Relaxed structures: P-6m2 InSe(0001) on P63/mmc GaS(0001)

3 cells of InSe(0001) on 4 of GaS(0001), with [1-100] along [11-20]; the film is strained by +2.6% and +2.6% in the plane and −1.8% along its normal. The learned potential PET-MAD placed the film on the substrate, for up to three pairs of terminations. DFT then relaxed up to 6 Å on each side of the interface, with the rest of the substrate held and the rest of the film rigid, and the same atoms of each slab alone.

The interface (24 Ga, 24 In, 24 S and 24 Se atoms), relaxed in r2SCAN+rVV10:
96
Lattice="7.1568 0 0 -3.5784 6.198 0 0 0 67.2" pbc="T T F"
S 0 2.069 6.816
S 3.578 2.069 6.816
S -1.789 5.168 6.816
S 1.789 5.168 6.816
Ga 1.789 1.036 7.897
Ga 5.368 1.036 7.897
Ga 0 4.135 7.897
Ga 3.578 4.135 7.897
Ga 1.791 1.032 10.342
Ga 5.37 1.032 10.342
Ga 0.002 4.131 10.342
Ga 3.58 4.131 10.342
S 0 2.066 11.419
S 3.578 2.066 11.419
S -1.789 5.165 11.419
S 1.789 5.165 11.419
S 1.789 1.033 14.57
S 5.368 1.033 14.57
S 0 4.132 14.57
S 3.578 4.132 14.57
Ga 0 2.066 15.643
Ga 3.578 2.066 15.643
Ga -1.789 5.165 15.643
Ga 1.789 5.165 15.643
Ga 0 2.066 18.08
Ga 3.578 2.066 18.08
Ga -1.789 5.165 18.08
Ga 1.789 5.165 18.08
S 1.789 1.033 19.154
S 5.368 1.033 19.154
S 0 4.132 19.154
S 3.578 4.132 19.154
S 0 2.066 22.305
S 3.578 2.066 22.305
S -1.789 5.165 22.305
S 1.789 5.165 22.305
Ga 1.789 1.033 23.379
Ga 5.365 1.032 23.375
Ga -0.001 4.134 23.375
Ga 3.582 4.13 23.379
Ga 1.786 1.034 25.817
Ga 5.357 1.026 25.81
Ga -0.001 4.138 25.809
Ga 3.595 4.121 25.817
S -0.015 2.07 26.87
S 3.575 2.056 26.9
S -1.783 5.171 26.898
S 1.804 5.152 26.874
Se 0.905 1.648 30.312
Se 4.465 3.712 30.288
Se 0.88 5.795 30.306
In 3.281 1.658 31.519
In -0.307 3.718 31.499
In 3.276 5.778 31.499
In 3.276 1.655 34.302
In -0.305 3.719 34.293
In 3.274 5.785 34.293
Se 0.889 1.654 35.497
Se 4.467 3.72 35.497
Se 0.889 5.786 35.497
Se 3.274 1.668 38.584
Se -0.304 3.734 38.584
Se 3.274 5.8 38.584
In 5.66 1.669 39.793
In 2.082 3.735 39.793
In -1.497 5.801 39.793
In 5.661 1.664 42.586
In 2.083 3.73 42.586
In -1.496 5.796 42.586
Se 3.276 1.664 43.795
Se -0.303 3.73 43.795
Se 3.276 5.796 43.795
Se 0.888 1.658 46.879
Se 4.466 3.724 46.879
Se 0.888 5.79 46.879
In 3.274 1.658 48.087
In -0.305 3.724 48.087
In 3.274 5.79 48.087
In 3.275 1.654 50.879
In -0.304 3.72 50.879
In 3.275 5.786 50.879
Se 0.889 1.654 52.089
Se 4.467 3.72 52.089
Se 0.889 5.786 52.089
Se 3.274 1.668 55.175
Se -0.304 3.734 55.175
Se 3.274 5.8 55.175
In 5.66 1.669 56.384
In 2.082 3.735 56.384
In -1.497 5.801 56.384
In 5.666 1.663 59.178
In 2.087 3.728 59.178
In -1.491 5.795 59.178
Se 3.281 1.664 60.39
Se -0.298 3.73 60.39
Se 3.28 5.796 60.39

The strained slab of P-6m2 InSe(0001) alone (24 In and 24 Se atoms), relaxed in r2SCAN+rVV10:
48
Lattice="7.1568 0 0 -3.5784 6.198 0 0 0 43.2" pbc="T T F"
Se 0.891 1.652 6.545
Se 4.468 3.718 6.545
Se 0.891 5.783 6.546
In 3.276 1.652 7.757
In -0.303 3.718 7.757
In 3.276 5.784 7.758
In 3.273 1.656 10.557
In -0.307 3.724 10.557
In 3.272 5.788 10.557
Se 0.886 1.657 11.762
Se 4.464 3.723 11.762
Se 0.886 5.789 11.762
Se 3.271 1.671 14.849
Se -0.307 3.737 14.849
Se 3.271 5.803 14.849
In 5.657 1.672 16.058
In 2.079 3.738 16.058
In -1.5 5.804 16.058
In 5.658 1.667 18.85
In 2.08 3.733 18.85
In -1.499 5.799 18.85
Se 3.273 1.667 20.06
Se -0.305 3.733 20.06
Se 3.273 5.799 20.06
Se 0.885 1.661 23.144
Se 4.463 3.727 23.144
Se 0.885 5.793 23.144
In 3.271 1.661 24.352
In -0.307 3.727 24.352
In 3.271 5.793 24.352
In 3.272 1.657 27.144
In -0.306 3.723 27.144
In 3.272 5.789 27.144
Se 0.886 1.657 28.353
Se 4.464 3.723 28.353
Se 0.886 5.789 28.353
Se 3.271 1.671 31.44
Se -0.307 3.737 31.44
Se 3.271 5.803 31.44
In 5.657 1.672 32.649
In 2.079 3.738 32.649
In -1.5 5.804 32.649
In 5.663 1.666 35.443
In 2.084 3.732 35.443
In -1.494 5.798 35.443
Se 3.277 1.667 36.655
Se -0.301 3.733 36.655
Se 3.278 5.799 36.655
